Relaxed structures: P-4m2 CdZnTe2(112) [zincblende (110)] on C2/m SrBi2O4(100)

1 cell of CdZnTe2(112) on 2 of SrBi2O4(100), with [1-10] along [001]; the film is strained by −3.0% and −3.7% in the plane and +3.2% along its normal. The learned potential PET-MAD placed the film on the substrate, for up to three pairs of terminations. DFT then relaxed up to 6 Å on each side of the interface, with the rest of the substrate held and the rest of the film rigid, and the same atoms of each slab alone.

The strained slab of P-4m2 CdZnTe2(112) [zincblende (110)] alone (10 Cd, 20 Te and 10 Zn atoms), relaxed in r2SCAN+rVV10:
40
Lattice="0 6.0357 0 -8.6748 0 0 0 0 34.56" pbc="T T F"
Te -6.343 4.506 6.559
Te -2.204 4.25 6.787
Zn -4.244 5.638 7.487
Cd -8.644 5.683 7.48
Cd -6.458 3.216 9.043
Zn -2.126 3.114 9.146
Te -4.228 1.542 9.18
Te -0.021 1.579 9.418
Te -2.093 4.556 11.391
Zn -8.656 0.055 11.573
Cd -4.352 0.122 11.573
Te -6.579 4.51 11.585
Te -8.633 1.556 13.719
Zn -6.54 3.108 13.83
Cd -2.208 3.172 13.826
Te -4.45 1.55 13.94
Te -6.504 4.574 16.026
Zn -4.41 0.09 16.137
Cd -0.079 0.154 16.133
Te -2.321 4.568 16.247
Te -4.375 1.556 18.333
Zn -2.281 3.108 18.444
Cd -6.625 3.172 18.44
Te -0.191 1.55 18.554
Te -2.245 4.574 20.639
Cd -4.495 0.154 20.746
Zn -0.152 0.09 20.75
Te -6.737 4.568 20.86
Te -0.116 1.556 22.946
Zn -6.697 3.108 23.057
Cd -2.366 3.172 23.053
Te -4.605 1.546 23.192
Te -6.683 4.642 25.186
Zn -4.571 0.133 25.449
Te -2.467 4.602 25.428
Cd -0.245 0.268 25.479
Cd -6.734 2.704 27.114
Zn -2.455 2.652 27.108
Te -4.498 1.274 27.809
Te -0.354 1.498 28.001
